Relaxed surfaces of Ba2C3 (Pnnm)

Miller indices refer to the conventional cell with roughly a = 7.5 Å, b = 6.8 Å, c = 4.6 Å. A slab's termination, or an adsorbate's site, needn't be the most stable one. Unless it was free, the lattice is the bulk crystal's, which may come from another functional.

A (101) slab (12 Ba and 18 C atoms), relaxed in r2SCAN:
30
Lattice="6.7934 0 0 0 8.8166 0 0 0 25.6106" pbc="T T F"
Ba 6.616 2.704 8.02
Ba 3.574 7.112 8.02
C 2.11 4.191 8.808
C 1.287 8.6 8.808
C 3.418 4.384 8.861
C 6.772 8.792 8.861
C 5.467 0.225 9.023
C 4.723 4.633 9.023
Ba 3.181 1.666 9.918
Ba 0.216 6.075 9.918
Ba 6.538 0.388 11.788
Ba 3.652 4.796 11.788
C 2.106 1.76 12.662
C 1.291 6.168 12.662
C 3.397 2.04 12.805
C 0 6.448 12.805
C 4.687 2.32 12.949
C 5.503 6.728 12.949
Ba 0.255 3.691 13.823
Ba 3.141 8.1 13.823
Ba 3.613 2.413 15.693
Ba 6.577 6.821 15.693
C 1.326 3.854 16.588
C 2.071 8.262 16.588
C 0.021 4.103 16.75
C 3.376 8.512 16.75
C 5.506 4.296 16.803
C 4.684 8.704 16.803
Ba 0.178 1.375 17.59
Ba 3.219 5.784 17.59

A (110) slab (12 Ba and 18 C atoms), relaxed in r2SCAN:
30
Lattice="4.5699 0 0 0 10.1489 0 0 0 28.7755" pbc="T T F"
Ba 0 1.639 8.006
C 2.285 9.965 8.234
Ba 2.285 7.131 8.263
C 0 4.416 8.646
C 0 5.566 9.295
C 2.285 0.498 9.369
C 0 6.726 9.972
Ba 2.285 4.054 10.385
C 2.285 1.185 10.514
Ba 0 9.461 10.807
Ba 0 6.254 12.909
C 2.285 4.466 13.207
Ba 2.285 1.57 13.353
C 0 9.034 13.662
C 0 0 14.388
C 2.285 5.074 14.388
C 0 1.114 15.114
Ba 2.285 8.579 15.422
C 2.285 5.683 15.568
Ba 0 3.895 15.866
Ba 0 0.687 17.969
C 2.285 8.964 18.262
Ba 2.285 6.095 18.391
C 0 3.423 18.804
C 2.285 9.651 19.407
C 0 4.583 19.48
C 0 5.732 20.13
C 2.285 0.184 20.541
Ba 2.285 3.018 20.512
Ba 0 8.51 20.769

A (211) slab (16 Ba and 24 C atoms), relaxed in r2SCAN:
40
Lattice="8.1875 0 0 -3.086 10.694 0 0 0 25.2934" pbc="T T F"
Ba -1.991 8.023 8.422
C 5.654 0.608 8.47
Ba -0.287 2.506 8.647
Ba 2.291 8.264 8.723
C 6.771 0.015 8.837
Ba 3.966 2.699 8.761
C 4.117 6.238 8.762
C 5.117 5.372 8.862
C 6.094 4.487 9.008
C 4.774 10.177 9.391
C -0.093 8.218 10.399
C 1.342 3.333 10.876
C 2.43 2.658 11.231
Ba -0.578 5.476 11.183
C 0.939 8.029 11.223
Ba 3.518 5.364 11.341
Ba 2.515 10.665 11.414
Ba -1.526 10.56 11.468
C 3.537 2.016 11.582
C 2.008 7.819 11.98
C 5.645 5.564 13.313
C 7.201 0.673 13.711
Ba 0.991 2.823 13.826
Ba 5.137 2.718 13.879
Ba 4.134 8.019 13.952
C 0.121 0.031 14.062
C -1.475 5.354 14.071
Ba 0.043 7.907 14.11
C -1.877 10.05 14.417
C -0.442 5.165 14.894
C 2.878 3.206 15.903
C 1.558 8.896 16.285
C 2.536 8.011 16.431
C 3.968 2.674 16.457
C 3.535 7.145 16.531
Ba 3.686 10.684 16.532
Ba 2.837 0.183 16.646
Ba 5.361 5.119 16.57
C 5.085 2.081 16.823
Ba 1.456 5.36 16.871
